Relaxed crystal structures

CsGeI2Br (Cm), relaxed in r2SCAN+rVV10:
{"group": "Cm", "cell": {"a": 8.446, "b": 8.317, "c": 5.646, "beta": 91.4}, "sites": [["Cs", "2a", 0, 0, 0], ["Ge", "2a", 0.4753, 0, 0.5436], ["I", "4b", 0.253, 0.2489, 0.498], ["Br", "2a", 0.4951, 0, 0.9855]]}

CsGeI3 (R3m), relaxed in HSE06:
{"group": "R3m", "cell": {"a": 8.378, "c": 10.405}, "sites": [["Cs", "3a", 0, 0, 0], ["Ge", "3a", 0, 0, 0.4805], ["I", "9b", 0.1647, -0.1647, 0.3378]]}

Cs2SnGeI6 (Cm), relaxed in r2SCAN+rVV10:
{"group": "Cm", "cell": {"a": 8.67, "b": 8.536, "c": 12.062, "beta": 90.7}, "sites": [["Cs", "2a", 0, 0, 0.005], ["Cs", "2a", -0.0017, 0, 0.5012], ["Ge", "2a", 0.4635, 0, 0.262], ["Sn", "2a", 0.4951, 0, 0.7607], ["I", "4b", 0.2559, 0.2435, 0.2528], ["I", "4b", 0.2486, 0.2504, 0.7511], ["I", "2a", 0.5007, 0, 0.4954], ["I", "2a", 0.509, 0, 0.0078]]}

Cs2PbGeBr6 (P4mm), relaxed in r2SCAN+rVV10:
{"group": "P4mm", "cell": {"a": 8.039, "c": 5.785}, "sites": [["Cs", "2c", 0.5, 0, 0], ["Pb", "1a", 0, 0, 0.4961], ["Ge", "1b", 0.5, 0.5, 0.4729], ["Br", "1a", 0, 0, 0.9976], ["Br", "1b", 0.5, 0.5, 0.0355], ["Br", "4d", 0.2591, 0.2591, 0.5045]]}

Cs2PbGeBr6 (Fm-3m), relaxed in r2SCAN+rVV10:
{"group": "Fm-3m", "cell": {"a": 11.365}, "sites": [["Cs", "8c", 0.25, 0.25, 0.25], ["Pb", "4a", 0, 0, 0], ["Ge", "4b", 0.5, 0.5, 0.5], ["Br", "24e", 0.2588, 0, 0]]}

Cs2SnGeI6 (Amm2), relaxed in r2SCAN+rVV10:
{"group": "Amm2", "cell": {"a": 12.016, "b": 8.544, "c": 8.685}, "sites": [["Cs", "4c", 0.2482, 0, 0], ["Ge", "2a", 0, 0, 0.4636], ["Sn", "2b", 0.5, 0, 0.4946], ["I", "4d", 0, 0.2433, 0.257], ["I", "4e", 0.5, 0.2502, 0.2491], ["I", "4c", 0.2436, 0, 0.5065]]}

Cs2SnGeBr6 (Amm2), relaxed in r2SCAN+rVV10:
{"group": "Amm2", "cell": {"a": 11.271, "b": 8.028, "c": 8.109}, "sites": [["Cs", "4c", 0.2472, 0, 0], ["Ge", "2a", 0, 0, 0.4753], ["Sn", "2b", 0.5, 0, 0.498], ["Br", "4d", 0, 0.2353, 0.2657], ["Br", "4e", 0.5, 0.2491, 0.2497], ["Br", "4c", 0.2436, 0, 0.5034]]}

Cs2CaGeI6 (Amm2), relaxed in r2SCAN+rVV10:
{"group": "Amm2", "cell": {"a": 12.046, "b": 8.493, "c": 8.605}, "sites": [["Cs", "4c", 0.2519, 0, 0], ["Ca", "2a", 0, 0, 0.4961], ["Ge", "2b", 0.5, 0, 0.4675], ["I", "4c", 0.2553, 0, 0.5045], ["I", "4d", 0, 0.2499, 0.7469], ["I", "4e", 0.5, 0.2446, 0.2579]]}

CsGeI3 (Amm2), relaxed in r2SCAN+rVV10:
{"group": "Amm2", "cell": {"a": 5.865, "b": 8.332, "c": 8.553}, "sites": [["Cs", "2b", 0.5, 0, 0], ["Ge", "2a", 0, 0, 0.4642], ["I", "4d", 0, 0.248, 0.2539], ["I", "2b", 0.5, 0, 0.5039]]}

CsGeI3 (Pmn21), relaxed in r2SCAN+rVV10:
{"group": "Pmn2_1", "cell": {"a": 8.325, "b": 5.91, "c": 8.552}, "sites": [["Cs", "2a", 0, 0.4988, 0], ["Ge", "2a", 0, 0.0218, 0.4655], ["I", "4b", 0.2484, 0.0084, 0.2543], ["I", "2a", 0, 0.4919, 0.5033]]}

CsGeI2Br (Pc), relaxed in r2SCAN+rVV10:
{"group": "Pn", "cell": {"a": 8.119, "b": 5.907, "c": 8.277, "beta": 92.78}, "sites": [["Cs", "2a", 0, 0.4996, 0], ["Ge", "2a", 0.99, 0.0159, 0.4644], ["Br", "2a", 0.7593, 0.0111, 0.2545], ["I", "2a", 0.2481, 0.0039, 0.2533], ["I", "2a", 0, 0.4924, 0.5027]]}
